Relaxed crystal structures

La2Pt2InH2 (P4/mbm), relaxed in r2SCAN:
{"group": "P4/mbm", "cell": {"a": 8.344, "c": 3.776}, "sites": [["La", "4g", 0.1736, 0.6736, 0], ["Pt", "4h", 0.3726, 0.8726, 0.5], ["In", "2b", 0, 0, 0.5], ["H", "4g", 0.3775, 0.8775, 0]]}

La2InGa2 (P4/mbm), relaxed in r2SCAN:
{"group": "P4/mbm", "cell": {"a": 7.492, "c": 4.719}, "sites": [["La", "4g", 0.1743, 0.6743, 0], ["Ga", "4h", 0.3774, 0.8774, 0.5], ["In", "2b", 0, 0, 0.5]]}

Y2InGa2 (P4/mbm), relaxed in r2SCAN:
{"group": "P4/mbm", "cell": {"a": 7.203, "c": 4.41}, "sites": [["Y", "4g", 0.1732, 0.6732, 0], ["Ga", "4h", 0.3758, 0.8758, 0.5], ["In", "2b", 0, 0, 0.5]]}

Y2Zn2InH2 (P4bm), relaxed in r2SCAN:
{"group": "P4bm", "cell": {"a": 7.174, "c": 4.506}, "sites": [["Y", "4c", 0.1702, 0.6702, 0], ["Zn", "4c", 0.375, 0.875, 0.521], ["In", "2a", 0, 0, 0.5251], ["H", "4c", 0.3766, 0.8766, 0.1208]]}

Y2Zn2In (P4/mbm), relaxed in r2SCAN:
{"group": "P4/mbm", "cell": {"a": 7.184, "c": 4.394}, "sites": [["Y", "4g", 0.1728, 0.6728, 0], ["Zn", "4h", 0.3769, 0.8769, 0.5], ["In", "2b", 0, 0, 0.5]]}

Ca2InGa2 (P4/mbm), relaxed in PBE:
{"group": "P4/mbm", "cell": {"a": 7.405, "c": 4.634}, "sites": [["Ca", "4g", 0.1746, 0.6746, 0], ["Ga", "4h", 0.3764, 0.8764, 0.5], ["In", "2b", 0, 0, 0.5]]}

Ca2Ag2In (P4/mbm), relaxed in r2SCAN:
{"group": "P4/mbm", "cell": {"a": 7.898, "c": 4.017}, "sites": [["Ca", "4g", 0.1781, 0.6781, 0], ["Ag", "4h", 0.3764, 0.8764, 0.5], ["In", "2b", 0, 0, 0.5]]}

Sr2Ag2In (P4/mbm), relaxed in r2SCAN:
{"group": "P4/mbm", "cell": {"a": 8.134, "c": 4.359}, "sites": [["Sr", "4g", 0.1818, 0.6818, 0], ["Ag", "4h", 0.3792, 0.8792, 0.5], ["In", "2b", 0, 0, 0.5]]}

Ca2Cu2In (P4/mbm), relaxed in PBE:
{"group": "P4/mbm", "cell": {"a": 7.529, "c": 4.04}, "sites": [["Ca", "4g", 0.1803, 0.6803, 0], ["Cu", "4h", 0.3843, 0.8843, 0.5], ["In", "2b", 0, 0, 0.5]]}

Ca2Cu2In (Immm), relaxed in r2SCAN:
{"group": "Immm", "cell": {"a": 4.351, "b": 5.74, "c": 8.923}, "sites": [["Ca", "4j", 0.5, 0, 0.2981], ["Cu", "4h", 0, 0.215, 0.5], ["In", "2a", 0, 0, 0]]}

Sr2Ag2InH4 (Immm), relaxed in r2SCAN:
{"group": "Immm", "cell": {"a": 4.382, "b": 7.173, "c": 10.042}, "sites": [["Sr", "4i", 0, 0, 0.2914], ["Ag", "4g", 0, 0.2379, 0], ["In", "2b", 0, 0.5, 0.5], ["H", "8l", 0, 0.3148, 0.1684]]}

Lu2Ag2In (P4/mbm), relaxed in PBE:
{"group": "P4/mbm", "cell": {"a": 7.771, "c": 3.828}, "sites": [["Lu", "4g", 0.1693, 0.6693, 0], ["Ag", "4h", 0.3715, 0.8715, 0.5], ["In", "2b", 0, 0, 0.5]]}

Lu2InAl2 (P4/mbm), relaxed in r2SCAN:
{"group": "P4/mbm", "cell": {"a": 7.065, "c": 4.436}, "sites": [["Lu", "4g", 0.1683, 0.6683, 0], ["Al", "4h", 0.3711, 0.8711, 0.5], ["In", "2b", 0, 0, 0.5]]}
